Relaxed point defects in RbSmS2 (R-3m)

Each is one defect in a periodic cell, named by the atoms that it adds and removes. Nearby atoms may have rearranged, and its site needn't be the most stable one. Unless it was free, the lattice is the bulk crystal's, which may come from another functional.

S in place of one Sm atom (Rb12S25Sm11, charge -1), loosely relaxed in r2SCAN:
48
Lattice="-8.3086 2.3985 -7.6744 -2.0772 -8.3947 -7.6744 -10.3858 1.1992 7.6744" pbc="T T T"
Sm -10.375 -3.606 -11.482
S -10.388 -6.006 -9.996
S -6.234 -6.005 -10.029
S -12.479 -2.423 -10.022
S -8.293 -2.347 -10.029
Rb -20.755 -4.785 -7.663
Rb -4.222 -4.796 -7.681
Rb -14.511 -1.203 -7.666
Rb -6.255 -1.207 -7.677
Rb -10.375 -1.142 -7.724
Rb -16.585 -4.82 -7.625
Rb -12.419 -4.83 -7.609
Rb -8.372 -4.835 -7.608
S -8.089 -7.32 -5.479
S -14.55 -3.593 -5.359
S -6.243 -3.614 -5.351
S -10.389 -3.398 -5.439
S -12.427 -0.017 -5.352
S -4.085 -7.228 -5.341
S -18.693 -3.617 -5.319
S -8.296 0.007 -5.338
Sm -14.463 1.236 -3.971
Sm -6.244 -6.089 -3.934
Sm -14.509 -6.046 -3.927
Sm -12.407 -2.452 -3.889
Sm -8.388 -2.436 -3.908
Sm -16.609 -2.389 -3.83
Sm -4.192 -2.427 -3.837
Sm -10.364 1.174 -3.823
Sm -6.228 1.177 -3.807
S -10.337 -6.06 -2.464
S -14.551 -1.167 -2.386
S -2.058 -1.221 -2.386
S -16.577 2.553 -2.359
S -8.252 -4.89 -2.307
S -12.607 -4.795 -2.284
S -10.377 -1.228 -2.317
S -6.255 -1.243 -2.334
S -12.456 2.372 -2.338
Rb -12.555 -0.07 -0.06
Rb -4.055 -0.043 -0.068
Rb -10.396 -3.649 -0.007
Rb -8.306 0.051 0.064
S -10.6 1.08 2.19
S -12.501 -2.449 2.314
S -8.308 -2.398 2.314
S -14.606 1.168 2.328
Sm -10.448 -1.152 3.683

S in place of one Sm atom (Rb12S25Sm11, charge -3), loosely relaxed in r2SCAN:
48
Lattice="-8.3086 2.3985 -7.6744 -2.0772 -8.3947 -7.6744 -10.3858 1.1992 7.6744" pbc="T T T"
Sm -10.377 -3.551 -11.513
S -10.395 -5.964 -9.998
S -6.276 -5.96 -10.033
S -12.403 -2.357 -10.001
S -8.319 -2.402 -10.033
Rb -4.255 -4.772 -7.665
Rb -16.633 -4.741 -7.719
Rb -10.338 -1.078 -7.698
Rb -12.422 -4.762 -7.618
Rb -8.381 -4.801 -7.609
Rb -6.304 -1.474 -7.493
S -7.94 -7.25 -5.58
S -18.695 -3.574 -5.364
S -14.559 -3.544 -5.404
S -10.362 -3.346 -5.43
S -4.091 -7.179 -5.324
S -6.223 -3.61 -5.272
S -12.458 0.054 -5.302
S -8.307 0.054 -5.328
Sm -14.464 -5.938 -3.903
Sm -14.607 1.344 -3.876
Sm -6.313 -5.995 -3.816
Sm -12.429 -2.451 -3.845
Sm -8.369 -2.46 -3.785
Sm -16.619 -2.363 -3.842
Sm -4.139 -2.371 -3.824
Sm -10.396 1.222 -3.838
Sm -6.237 1.214 -3.833
S -14.565 -1.187 -2.416
S -2.016 -1.155 -2.387
S -12.684 -4.666 -2.254
S -10.392 -1.159 -2.292
S -6.196 -1.135 -2.319
S -12.481 2.415 -2.303
S -8.095 -4.657 -2.203
S -16.653 1.831 -1.859
Rb -12.418 -7.094 -0.053
Rb -10.399 -3.619 -0.085
Rb -12.658 -0.063 -0.093
Rb -3.972 -0.02 -0.071
Rb -6.119 -3.494 0.028
Rb -8.304 0.105 0.09
S -10.754 1.129 2.063
S -12.472 -2.384 2.321
S -8.313 -2.397 2.279
S -14.621 1.207 2.322
Sm -10.299 -1.039 3.756
S -8.27 0.859 4.311

S in place of one Sm atom (Rb12S25Sm11, charge -5), loosely relaxed in r2SCAN:
48
Lattice="-8.3086 2.3985 -7.6744 -2.0772 -8.3947 -7.6744 -10.3858 1.1992 7.6744" pbc="T T T"
Sm -10.331 -3.517 -11.49
S -6.326 -5.966 -9.985
S -8.303 -2.414 -9.993
S -10.415 -5.958 -9.947
S -12.332 -2.309 -9.939
Rb -16.624 -4.784 -7.697
Rb -10.262 -1.033 -7.695
Rb -12.403 -4.768 -7.557
Rb -4.317 -4.835 -7.622
Rb -14.422 -1.101 -7.614
Rb -8.417 -4.823 -7.527
Rb -6.327 -1.535 -7.53
S -7.503 -7.159 -5.658
S -14.568 -3.523 -5.389
S -10.366 -3.287 -5.416
S -3.968 -7.197 -5.292
S -18.696 -3.594 -5.342
S -8.32 0.039 -5.266
S -12.462 0.064 -5.284
S -6.201 -3.572 -5.202
Sm -14.548 -5.918 -3.895
Sm -14.738 1.567 -3.899
Sm -6.2 -5.967 -3.759
Sm -12.471 -2.424 -3.83
Sm -16.644 -2.325 -3.825
Sm -4.083 -2.348 -3.83
Sm -10.424 1.235 -3.818
Sm -6.268 1.223 -3.784
Sm -8.37 -2.467 -3.748
S -14.602 -1.204 -2.436
S -1.978 -1.129 -2.403
S -10.417 -1.164 -2.259
S -6.198 -1.143 -2.279
S -12.445 2.451 -2.273
S -12.708 -4.664 -2.244
S -8.088 -4.669 -2.175
S -16.595 1.912 -1.795
Rb -12.83 -0.088 -0.156
Rb -12.353 -7.132 -0.067
Rb -10.427 -3.643 -0.066
Rb -3.863 -0.12 -0.119
Rb -8.337 0.08 0.081
S -11.123 1.178 1.956
S -8.331 -2.496 2.237
S -12.506 -2.4 2.305
S -14.72 1.211 2.364
S -8.257 0.929 3.079
Sm -10.104 -0.811 3.743

S in place of one Sm atom (Rb12S25Sm11, charge +2, atomic moments summing to 0.6 μB), loosely relaxed in r2SCAN:
48
Lattice="-8.3086 2.3985 -7.6744 -2.0772 -8.3947 -7.6744 -10.3858 1.1992 7.6744" pbc="T T T"
Sm -10.37 -3.609 -11.455
S -10.371 -6.001 -9.985
S -6.167 -6.021 -9.996
S -12.53 -2.44 -9.997
S -8.287 -2.352 -9.995
Rb -10.394 -1.157 -7.714
Rb -16.57 -4.827 -7.577
Rb -12.421 -4.831 -7.624
Rb -8.347 -4.832 -7.62
Rb -4.176 -4.805 -7.635
Rb -14.553 -1.22 -7.626
Rb -6.239 -1.233 -7.635
Rb -8.336 2.369 -7.592
S -8.163 -7.296 -5.413
S -10.39 -3.447 -5.411
S -4.127 -7.212 -5.324
S -18.686 -3.606 -5.296
S -14.509 -3.613 -5.283
S -6.268 -3.632 -5.309
S -12.433 0.006 -5.34
S -8.297 0.013 -5.324
Sm -14.592 -6.085 -3.928
Sm -6.213 -6.091 -3.923
Sm -12.395 -2.353 -3.922
Sm -8.375 -2.357 -3.927
Sm -14.456 1.213 -3.918
Sm -16.594 -2.399 -3.793
Sm -4.216 -2.447 -3.803
Sm -10.361 1.2 -3.782
Sm -6.223 1.198 -3.781
S -10.385 -6.004 -3.328
S -12.066 -5.047 -2.462
S -8.708 -5.04 -2.451
S -2.065 -1.207 -2.366
S -6.292 -1.258 -2.324
S -14.509 -1.195 -2.337
S -10.38 -1.232 -2.319
S -12.477 2.401 -2.32
Rb -12.502 -0.036 -0.038
Rb -8.305 0.031 0.049
Rb -4.107 -0.049 -0.044
Rb -10.376 -3.562 0.098
S -12.507 -2.425 2.346
S -10.518 1.109 2.276
S -14.574 1.155 2.345
S -8.294 -2.383 2.392
Sm -10.475 -1.22 3.747
S -8.316 0.45 5.209

S in place of one Sm atom (Rb12S25Sm11, charge -2, atomic moments summing to 0.7 μB), loosely relaxed in r2SCAN:
48
Lattice="-8.3086 2.3985 -7.6744 -2.0772 -8.3947 -7.6744 -10.3858 1.1992 7.6744" pbc="T T T"
Sm -10.38 -3.58 -11.501
S -10.394 -5.971 -9.977
S -6.277 -5.975 -10.006
S -12.405 -2.364 -10.001
S -8.31 -2.377 -10.028
Rb -4.252 -4.755 -7.653
Rb -16.585 -4.715 -7.669
Rb -14.428 -1.129 -7.654
Rb -10.35 -1.096 -7.684
Rb -12.421 -4.766 -7.607
Rb -8.378 -4.782 -7.602
Rb -6.282 -1.334 -7.566
S -8.022 -7.26 -5.507
S -14.546 -3.565 -5.36
S -10.374 -3.364 -5.416
S -4.132 -7.168 -5.309
S -18.696 -3.58 -5.348
S -6.227 -3.584 -5.3
S -12.452 0.039 -5.303
S -8.309 0.052 -5.324
Sm -14.555 1.243 -3.916
Sm -6.286 -5.961 -3.767
Sm -14.481 -5.937 -3.83
Sm -12.413 -2.473 -3.824
Sm -8.369 -2.462 -3.798
Sm -16.617 -2.39 -3.831
Sm -4.148 -2.364 -3.826
Sm -10.384 1.225 -3.819
Sm -6.244 1.212 -3.829
S -14.572 -1.163 -2.384
S -2.015 -1.183 -2.373
S -10.389 -1.161 -2.289
S -6.195 -1.143 -2.322
S -12.495 2.401 -2.31
S -12.673 -4.688 -2.231
S -8.108 -4.675 -2.214
S -16.642 2.122 -2.003
Rb -10.393 -3.649 -0.094
Rb -12.606 -0.052 -0.072
Rb -4.015 -0.013 -0.054
Rb -12.48 -7.085 0.011
Rb -8.303 0.047 0.054
S -10.685 1.122 2.133
S -8.309 -2.45 2.276
S -12.472 -2.406 2.322
S -14.593 1.218 2.333
Sm -10.35 -1.141 3.719
S -8.289 0.901 3.968

S in place of one Sm atom (Rb12S25Sm11, charge -4, atomic moments summing to 0.7 μB), loosely relaxed in r2SCAN:
48
Lattice="-8.3086 2.3985 -7.6744 -2.0772 -8.3947 -7.6744 -10.3858 1.1992 7.6744" pbc="T T T"
Sm -10.362 -3.53 -11.515
S -10.401 -5.954 -9.978
S -6.281 -5.954 -10.029
S -8.311 -2.389 -10.039
S -12.38 -2.339 -9.983
Rb -16.65 -4.765 -7.734
Rb -4.276 -4.792 -7.653
Rb -10.296 -1.05 -7.706
Rb -8.37 -4.784 -7.604
Rb -12.43 -4.742 -7.617
Rb -6.304 -1.534 -7.511
S -7.769 -7.226 -5.651
S -18.698 -3.575 -5.364
S -14.56 -3.531 -5.408
S -10.353 -3.32 -5.441
S -4.052 -7.183 -5.321
S -12.451 0.063 -5.301
S -8.305 0.051 -5.302
S -6.217 -3.604 -5.236
Sm -14.482 -5.93 -3.918
Sm -12.435 -2.426 -3.854
Sm -16.629 -2.34 -3.852
Sm -14.69 1.441 -3.86
Sm -6.283 -5.994 -3.807
Sm -8.37 -2.457 -3.767
Sm -4.111 -2.363 -3.831
Sm -10.409 1.228 -3.833
Sm -6.248 1.224 -3.816
S -14.579 -1.183 -2.444
S -2.008 -1.138 -2.401
S -12.698 -4.648 -2.261
S -10.393 -1.15 -2.273
S -6.198 -1.128 -2.306
S -12.465 2.43 -2.297
S -8.084 -4.658 -2.193
S -16.633 1.846 -1.819
Rb -12.376 -7.115 -0.084
Rb -10.406 -3.616 -0.085
Rb -12.739 -0.081 -0.13
Rb -3.911 -0.059 -0.103
Rb -6.114 -3.48 0.036
Rb -8.301 0.178 0.199
S -10.904 1.144 1.98
S -8.32 -2.433 2.244
S -12.49 -2.388 2.308
S -14.656 1.21 2.338
Sm -10.203 -0.936 3.774
S -8.278 0.98 3.783

Rb in place of one S atom (Rb13S23Sm12, charge +1), loosely relaxed in r2SCAN:
48
Lattice="-8.3086 2.3985 -7.6744 -2.0772 -8.3947 -7.6744 -10.3858 1.1992 7.6744" pbc="T T T"
Sm -10.397 -3.545 -11.579
S -6.232 -6.046 -10.009
S -12.443 -2.411 -10.037
S -8.353 -2.373 -10.01
Rb -10.343 -5.968 -7.879
Rb -16.709 -4.784 -7.693
Rb -13.06 -4.529 -7.692
Rb -7.694 -4.44 -7.684
Rb -10.385 -1.172 -7.702
S -8.316 -7.186 -5.432
S -4.143 -7.207 -5.356
S -10.382 -3.606 -5.432
S -12.494 -0.018 -5.371
S -8.314 0.016 -5.356
S -18.735 -3.621 -5.342
S -14.632 -3.56 -5.284
S -6.134 -3.541 -5.279
Sm -14.528 -5.995 -3.863
Sm -10.376 -5.991 -3.853
Sm -6.231 -5.994 -3.882
Sm -12.489 -2.405 -3.857
Sm -8.307 -2.397 -3.882
Sm -14.558 1.181 -3.857
Sm -10.444 1.166 -3.937
Sm -6.193 1.163 -3.902
Sm -16.669 -2.428 -3.792
Sm -4.11 -2.372 -3.811
S -12.446 -4.803 -2.37
S -8.293 -4.786 -2.356
S -10.398 -1.214 -2.398
S -6.233 -1.176 -2.362
S -2.037 -1.176 -2.356
S -16.614 2.415 -2.371
S -12.481 2.396 -2.399
S -14.556 -1.207 -2.324
Rb -10.42 -3.683 -0.017
Rb -14.443 -3.617 -0.024
Rb -6.218 -3.592 -0.016
Rb -8.373 -0.648 -0.017
Rb -12.463 0 -0.049
Rb -4.131 -0.011 -0.028
Rb -0.015 -0.007 -0.014
Rb -16.587 0.096 -0.021
S -10.356 1.218 2.238
S -12.433 -2.386 2.305
S -14.515 1.222 2.306
S -8.321 -2.495 2.39
Sm -10.379 -1.188 3.811

Rb in place of one S atom (Rb13S23Sm12, charge +3), loosely relaxed in r2SCAN:
48
Lattice="-8.3086 2.3985 -7.6744 -2.0772 -8.3947 -7.6744 -10.3858 1.1992 7.6744" pbc="T T T"
Rb -10.378 -5.993 -15.314
S -12.357 -4.853 -12.881
Sm -10.364 -3.217 -11.821
S -6.36 -6.072 -9.993
S -12.343 -2.47 -10.017
S -8.442 -2.47 -9.997
Rb -10.434 -5.996 -9.827
Rb -16.597 -4.773 -7.698
Rb -4.189 -4.811 -7.674
Rb -10.369 -1.202 -7.669
Rb -6.261 -1.223 -7.673
Rb -12.668 -4.671 -7.45
Rb -8.121 -4.691 -7.443
S -12.68 -0.126 -5.453
S -8.288 -7.211 -5.311
S -10.389 -3.574 -5.312
S -18.783 -3.649 -5.225
S -14.612 -3.616 -5.236
S -6.173 -3.564 -5.247
S -8.303 0.117 -5.205
Sm -10.741 0.991 -4.168
Sm -5.896 1.028 -4.136
Sm -14.458 -6.009 -3.755
Sm -10.342 -5.972 -3.812
Sm -6.201 -6.008 -3.802
Sm -12.527 -2.462 -3.77
Sm -8.304 -2.369 -3.802
Sm -14.629 1.174 -3.771
Sm -16.67 -2.428 -3.748
Sm -4.143 -2.39 -3.738
S -10.368 -1.077 -2.377
S -12.346 2.351 -2.378
S -12.441 -4.795 -2.28
S -8.279 -4.782 -2.33
S -14.572 -1.218 -2.286
S -2.065 -1.194 -2.275
S -6.235 -1.065 -2.34
S -16.604 2.417 -2.278
Rb -12.401 0.039 -0.09
Rb -10.353 -3.59 -0.026
Rb -6.309 -3.644 -0.032
Rb -4.148 0.015 0.005
Rb -8.303 -0.232 0.221
S -12.451 -2.18 2.24
S -14.352 1.104 2.243
S -8.359 -2.451 2.435
S -10.351 1.223 2.363
Sm -10.351 -1.117 3.917

Rb in place of one S atom (Rb13S23Sm12, charge +2, atomic moments summing to 0.5 μB), relaxed in r2SCAN:
48
Lattice="-8.3086 2.3985 -7.6744 -2.0772 -8.3947 -7.6744 -10.3858 1.1992 7.6744" pbc="T T T"
Sm -10.393 -3.446 -11.755
S -6.365 -6.055 -9.992
S -12.395 -2.487 -10.022
S -8.43 -2.483 -9.992
Rb -10.434 -5.974 -8.787
Rb -16.618 -4.79 -7.708
Rb -10.403 -1.21 -7.706
Rb -7.893 -4.567 -7.443
Rb -12.919 -4.536 -7.437
S -8.315 -7.198 -5.39
S -4.157 -7.191 -5.406
S -18.693 -3.599 -5.373
S -10.394 -3.608 -5.395
S -12.545 -0.05 -5.41
S -8.303 -0.011 -5.408
S -14.631 -3.558 -5.198
S -6.133 -3.545 -5.231
Sm -10.511 1.121 -4.109
Sm -6.109 1.118 -4.072
Sm -10.375 -5.991 -3.871
Sm -14.524 -5.995 -3.792
Sm -6.206 -6.009 -3.843
Sm -12.476 -2.408 -3.797
Sm -8.306 -2.376 -3.845
Sm -4.131 -2.385 -3.761
Sm -14.552 1.191 -3.799
Sm -16.675 -2.427 -3.739
S -8.293 -4.791 -2.365
S -10.336 -1.086 -2.375
S -12.333 2.382 -2.372
S -12.447 -4.785 -2.34
S -14.53 -1.193 -2.309
S -2.056 -1.189 -2.317
S -6.271 -1.107 -2.35
S -16.597 2.403 -2.342
Rb -12.442 -7.186 -0.047
Rb -14.528 -3.583 -0.026
Rb -10.374 -3.599 -0.035
Rb -6.268 -3.615 -0.013
Rb -16.598 0.001 -0.024
Rb -12.439 0.014 -0.044
Rb -4.172 -0.011 -0.032
Rb -8.303 -0.489 0.224
S -12.445 -2.309 2.282
S -14.456 1.169 2.286
S -10.38 1.208 2.292
S -8.318 -2.486 2.467
Sm -10.375 -1.182 3.877

Rb in place of one Sm atom (Rb13S24Sm11, charge -2), relaxed in r2SCAN:
48
Lattice="-8.3086 2.3985 -7.6744 -2.0772 -8.3947 -7.6744 -10.3858 1.1992 7.6744" pbc="T T T"
Sm -10.384 -3.608 -11.515
S -10.385 -6.001 -9.985
S -6.273 -5.983 -10.024
S -12.406 -2.393 -10.005
S -8.319 -2.446 -10.027
Rb -16.638 -4.797 -7.726
Rb -10.343 -1.093 -7.71
Rb -12.438 -4.8 -7.629
Rb -8.344 -4.82 -7.624
Rb -4.266 -4.78 -7.642
Rb -6.27 -1.308 -7.645
Rb -14.411 -1.128 -7.633
S -8.042 -7.327 -5.454
S -10.365 -3.309 -5.454
S -18.689 -3.595 -5.368
S -14.551 -3.592 -5.383
S -4.11 -7.211 -5.333
S -6.237 -3.602 -5.314
S -12.437 0.017 -5.302
S -8.294 0.042 -5.33
Sm -14.521 -5.989 -3.867
Sm -16.617 -2.402 -3.854
Rb -10.383 -5.998 -3.841
Sm -6.248 -6.007 -3.813
Sm -12.446 -2.424 -3.841
Sm -8.327 -2.413 -3.813
Sm -4.153 -2.398 -3.84
Sm -14.556 1.222 -3.839
Sm -10.379 1.201 -3.827
Sm -6.231 1.204 -3.841
S -14.561 -1.217 -2.377
S -2.066 -1.199 -2.367
S -10.383 -1.182 -2.297
S -6.2 -1.156 -2.331
S -12.448 2.388 -2.298
S -12.724 -4.669 -2.228
S -8.047 -4.65 -2.202
S -16.635 2.108 -2.225
Rb -12.422 -7.174 -0.055
Rb -10.394 -3.619 -0.054
Rb -12.588 -0.075 -0.047
Rb -8.297 0.018 0.048
Rb -4.038 -0.02 -0.04
S -10.644 1.05 2.196
S -12.492 -2.444 2.327
S -8.307 -2.418 2.288
S -14.594 1.192 2.323
Sm -10.361 -1.189 3.807

Rb in place of one Sm atom (Rb13S24Sm11, charge -1, atomic moments summing to 0.6 μB), relaxed in r2SCAN:
48
Lattice="-8.3086 2.3985 -7.6744 -2.0772 -8.3947 -7.6744 -10.3858 1.1992 7.6744" pbc="T T T"
Sm -10.377 -3.611 -11.515
S -10.384 -5.998 -9.986
S -6.269 -5.983 -10.019
S -12.408 -2.391 -10.003
S -8.313 -2.442 -10.019
Rb -16.628 -4.799 -7.713
Rb -10.343 -1.102 -7.722
Rb -12.448 -4.798 -7.642
Rb -8.336 -4.816 -7.637
Rb -4.259 -4.784 -7.633
Rb -6.27 -1.3 -7.633
Rb -14.426 -1.136 -7.632
S -8.049 -7.333 -5.431
S -18.692 -3.599 -5.37
S -14.547 -3.59 -5.374
S -10.372 -3.309 -5.429
S -4.113 -7.212 -5.336
S -6.239 -3.605 -5.314
S -12.426 0.018 -5.324
S -8.299 0.04 -5.337
Sm -14.56 -5.991 -3.868
Sm -16.626 -2.406 -3.863
Rb -10.383 -5.998 -3.841
Sm -6.209 -6.006 -3.812
Sm -12.466 -2.392 -3.839
Sm -8.302 -2.377 -3.812
Sm -4.152 -2.399 -3.84
Sm -14.533 1.19 -3.841
Sm -10.372 1.204 -3.817
Sm -6.236 1.21 -3.84
S -14.573 -1.22 -2.356
S -2.064 -1.195 -2.366
S -12.719 -4.663 -2.251
S -10.387 -1.188 -2.305
S -6.194 -1.158 -2.328
S -16.628 2.106 -2.252
S -12.451 2.387 -2.306
S -8.057 -4.654 -2.228
Rb -12.43 -7.179 -0.044
Rb -10.39 -3.61 -0.039
Rb -12.573 -0.067 -0.048
Rb -8.3 0.01 0.032
Rb -4.045 -0.016 -0.049
S -10.634 1.053 2.222
S -12.497 -2.442 2.321
S -8.303 -2.412 2.3
S -14.593 1.189 2.321
Sm -10.389 -1.224 3.805

Sm in place of one S atom (Rb12S23Sm13, charge +1, atomic moments summing to 1.3 μB), relaxed in r2SCAN:
48
Lattice="-8.3086 2.3985 -7.6744 -2.0772 -8.3947 -7.6744 -10.3858 1.1992 7.6744" pbc="T T T"
Sm -10.657 -3.321 -11.845
S -6.379 -6.022 -10.035
Sm -9.133 -5.268 -9.978
S -8.408 -2.509 -10.038
S -12.476 -2.41 -10.011
Rb -4.234 -4.778 -7.702
Rb -10.445 -1.265 -7.67
Rb -6.253 -1.277 -7.703
Rb -16.655 -4.793 -7.639
Rb -12.538 -4.803 -7.601
Rb -14.541 -1.201 -7.641
Rb -8.36 2.369 -7.632
Rb -8.128 -4.693 -7.162
S -4.305 -7.207 -5.391
S -8.39 -0.123 -5.389
S -8.358 -7.216 -5.27
S -14.563 -3.602 -5.306
S -10.429 -3.631 -5.27
S -12.483 -0.01 -5.315
S -6.179 -3.566 -5.205
S -18.854 -3.689 -5.114
Sm -6.125 0.829 -4.166
Sm -10.414 1.181 -3.865
Sm -14.557 -6.003 -3.8
Sm -10.435 -6.026 -3.753
Sm -6.294 -6.02 -3.764
Sm -16.58 -2.375 -3.846
Sm -12.468 -2.398 -3.798
Sm -8.364 -2.439 -3.763
Sm -4.138 -2.388 -3.773
Sm -14.546 1.195 -3.798
S -12.508 -4.794 -2.28
S -8.336 -4.813 -2.26
S -14.569 -1.216 -2.317
S -10.385 -1.192 -2.316
S -6.249 -1.207 -2.336
S -2.082 -1.203 -2.289
S -16.638 2.36 -2.277
S -12.456 2.397 -2.32
Rb -12.379 0.051 -0.072
Rb -10.401 -3.632 0.034
Rb -4.242 -0.018 0.002
Rb -8.354 -0.061 0.075
S -12.455 -2.199 2.208
S -14.366 1.107 2.208
S -8.324 -2.416 2.366
S -10.4 1.195 2.413
Sm -10.398 -1.208 3.874

Sm in place of one S atom (Rb12S23Sm13, charge +3, atomic moments summing to 1 μB), loosely relaxed in r2SCAN:
48
Lattice="-8.3086 2.3985 -7.6744 -2.0772 -8.3947 -7.6744 -10.3858 1.1992 7.6744" pbc="T T T"
S -12.233 -4.93 -12.727
Sm -10.114 -3.242 -11.909
S -12.309 -2.539 -10.058
Sm -11.848 -5.176 -10.003
S -8.356 -2.404 -10.019
S -6.278 -6.031 -9.93
Rb -16.554 -4.818 -7.656
Rb -4.139 -4.825 -7.652
Rb -14.609 -1.275 -7.691
Rb -10.346 -1.279 -7.699
Rb -8.27 -4.769 -7.616
Rb -12.629 -4.647 -7.108
S -12.644 -0.189 -5.457
S -8.213 -0.068 -5.356
S -8.285 -7.231 -5.331
S -18.607 -3.629 -5.343
S -10.363 -3.601 -5.253
S -6.166 -3.611 -5.321
S -14.603 -3.614 -5.167
Sm -10.531 0.775 -4.246
Sm -6.333 -5.95 -3.946
Sm -6.131 1.154 -3.865
Sm -10.36 -6.008 -3.774
Sm -8.254 -2.419 -3.809
Sm -4.114 -2.35 -3.814
Sm -14.586 1.131 -3.845
Sm -14.532 -6.022 -3.689
Sm -12.499 -2.484 -3.702
Sm -16.605 -2.408 -3.731
S -10.35 -1.169 -2.355
S -12.275 2.339 -2.391
S -8.231 -4.842 -2.339
S -14.516 -1.187 -2.27
S -6.186 -1.198 -2.323
S -2.064 -1.244 -2.265
S -16.54 2.387 -2.296
S -12.425 -4.838 -2.239
Rb -10.281 -3.572 -0.045
Rb -16.57 -0.027 0.006
Rb -4.129 -0.025 0.023
Rb -12.415 0.097 -0.023
Rb -18.629 3.548 0.033
Rb -8.283 -0.075 0.062
S -12.404 -2.159 2.203
S -8.319 -2.423 2.394
S -14.507 1.211 2.387
S -10.362 1.232 2.404
Sm -10.314 -1.108 3.898

Sm in place of one S atom (Rb12S23Sm13, charge +5), loosely relaxed in r2SCAN:
48
Lattice="-8.3086 2.3985 -7.6744 -2.0772 -8.3947 -7.6744 -10.3858 1.1992 7.6744" pbc="T T T"
S -12.25 -4.913 -12.748
Sm -10.315 -2.907 -11.703
Sm -10.467 -6.004 -11.234
S -12.355 -2.467 -10.002
S -6.248 -6.056 -9.94
S -8.377 -2.382 -9.949
Rb -16.59 -4.801 -7.668
Rb -4.159 -4.785 -7.63
Rb -10.384 -1.192 -7.631
Rb -6.232 -1.209 -7.629
Rb -12.583 -4.709 -7.495
Rb -8.207 -4.739 -7.501
S -12.821 -0.213 -5.473
S -8.264 -7.211 -5.291
S -10.373 -3.55 -5.291
S -14.641 -3.647 -5.235
S -6.207 -3.578 -5.227
S -18.933 -3.735 -4.981
S -8.304 0.259 -5.03
Sm -11.014 0.827 -4.091
Sm -5.621 0.915 -3.99
Sm -10.338 -5.966 -3.822
Sm -6.275 -5.984 -3.772
Sm -12.555 -2.545 -3.772
Sm -8.323 -2.448 -3.759
Sm -14.709 1.188 -3.777
Sm -14.384 -6.02 -3.738
Sm -16.589 -2.38 -3.683
Sm -4.159 -2.402 -3.703
S -10.411 -1.137 -2.37
S -12.4 2.352 -2.379
S -8.286 -4.79 -2.304
S -14.56 -1.21 -2.269
S -2.078 -1.202 -2.253
S -6.228 -1.102 -2.31
S -16.601 2.45 -2.25
S -12.413 -4.816 -2.246
Rb -12.359 0.077 -0.105
Rb -6.376 -3.688 -0.019
Rb -10.373 -3.575 0.002
Rb -4.141 -0.005 0.048
Rb -8.299 -0.144 0.174
S -12.445 -2.044 2.228
S -14.253 1.048 2.243
S -8.398 -2.459 2.435
S -10.316 1.243 2.371
Sm -10.324 -1.047 3.934
Rb -10.373 1.198 7.657

Sm in place of one S atom (Rb12S23Sm13, charge -1, atomic moments summing to 1.2 μB), loosely relaxed in r2SCAN:
48
Lattice="-8.3086 2.3985 -7.6744 -2.0772 -8.3947 -7.6744 -10.3858 1.1992 7.6744" pbc="T T T"
S -12.307 -4.901 -12.87
Sm -10.155 -3.322 -11.762
S -12.366 -2.447 -10.091
S -6.269 -5.987 -9.966
Sm -11.691 -5.249 -10.032
S -8.228 -2.306 -10.02
Rb -16.556 -4.848 -7.692
Rb -4.131 -4.839 -7.668
Rb -8.283 -4.744 -7.667
Rb -10.355 -1.307 -7.745
Rb -12.63 -4.641 -7.232
S -12.584 -0.196 -5.517
S -8.29 -7.219 -5.376
S -18.561 -3.574 -5.42
S -6.185 -3.616 -5.375
S -8.25 -0.145 -5.449
S -10.365 -3.617 -5.312
S -14.598 -3.603 -5.239
Sm -10.493 0.851 -4.13
Sm -6.22 -6.001 -3.875
Sm -8.25 -2.44 -3.866
Sm -4.135 -2.403 -3.853
Sm -14.471 1.181 -3.87
Sm -14.604 -6.026 -3.768
Sm -10.345 -6.017 -3.837
Sm -12.473 -2.464 -3.777
Sm -16.591 -2.366 -3.801
Sm -6.301 1.245 -3.841
S -10.353 -1.285 -2.356
S -12.357 2.356 -2.435
S -12.44 -4.843 -2.292
S -8.25 -4.848 -2.342
S -14.487 -1.201 -2.291
S -6.214 -1.198 -2.336
S -2.054 -1.214 -2.307
S -16.548 2.388 -2.332
Rb -6.294 -3.645 -0.054
Rb -12.37 0.107 -0.068
Rb -10.31 -3.595 -0.038
Rb -16.527 -0.011 -0.011
Rb -8.312 -0.032 -0.005
Rb -4.133 -0.011 -0.007
Rb -18.634 3.542 0.015
S -12.395 -2.213 2.16
S -8.281 -2.393 2.33
S -14.547 1.218 2.339
S -10.394 1.242 2.38
Sm -10.324 -1.146 3.825

Sm in place of one S atom (Rb12S23Sm13, charge -3), loosely relaxed in r2SCAN:
48
Lattice="-8.3086 2.3985 -7.6744 -2.0772 -8.3947 -7.6744 -10.3858 1.1992 7.6744" pbc="T T T"
Sm -10.374 -3.754 -11.502
S -6.186 -5.986 -9.952
S -12.493 -2.362 -10.006
S -8.276 -2.361 -9.951
Sm -10.351 -5.972 -9.623
Rb -16.622 -4.81 -7.674
Rb -10.414 -1.265 -7.692
Rb -14.575 -1.217 -7.665
Rb -8.32 2.392 -7.645
Rb -12.661 -4.67 -7.548
Rb -8.083 -4.659 -7.529
S -4.241 -7.165 -5.477
S -18.622 -3.558 -5.476
S -8.323 -0.09 -5.473
S -12.488 -0.015 -5.375
S -8.318 -7.199 -5.323
S -14.578 -3.588 -5.288
S -10.395 -3.601 -5.322
S -6.194 -3.577 -5.303
Sm -10.3 1.25 -3.897
Sm -14.59 -5.998 -3.812
Sm -10.389 -5.999 -3.829
Sm -6.17 -6.022 -3.823
Sm -16.697 -2.443 -3.789
Sm -12.445 -2.367 -3.815
Sm -4.154 -2.399 -3.811
Sm -8.301 -2.332 -3.822
Sm -14.504 1.2 -3.816
Sm -6.355 1.286 -3.833
S -12.46 -4.797 -2.317
S -8.306 -4.794 -2.331
S -14.523 -1.187 -2.304
S -10.398 -1.229 -2.314
S -6.212 -1.242 -2.332
S -2.084 -1.203 -2.292
S -16.615 2.403 -2.317
S -12.49 2.406 -2.315
Rb -14.491 -3.566 0.019
Rb -10.402 -3.598 0.001
Rb -16.564 0.029 0.019
Rb -12.403 0.035 0.001
Rb -4.229 0.013 -0.018
Rb -8.306 -0.233 0.123
S -12.445 -2.406 2.328
S -14.536 1.218 2.326
S -8.319 -2.434 2.385
S -10.391 1.198 2.368
Sm -10.413 -1.242 3.862
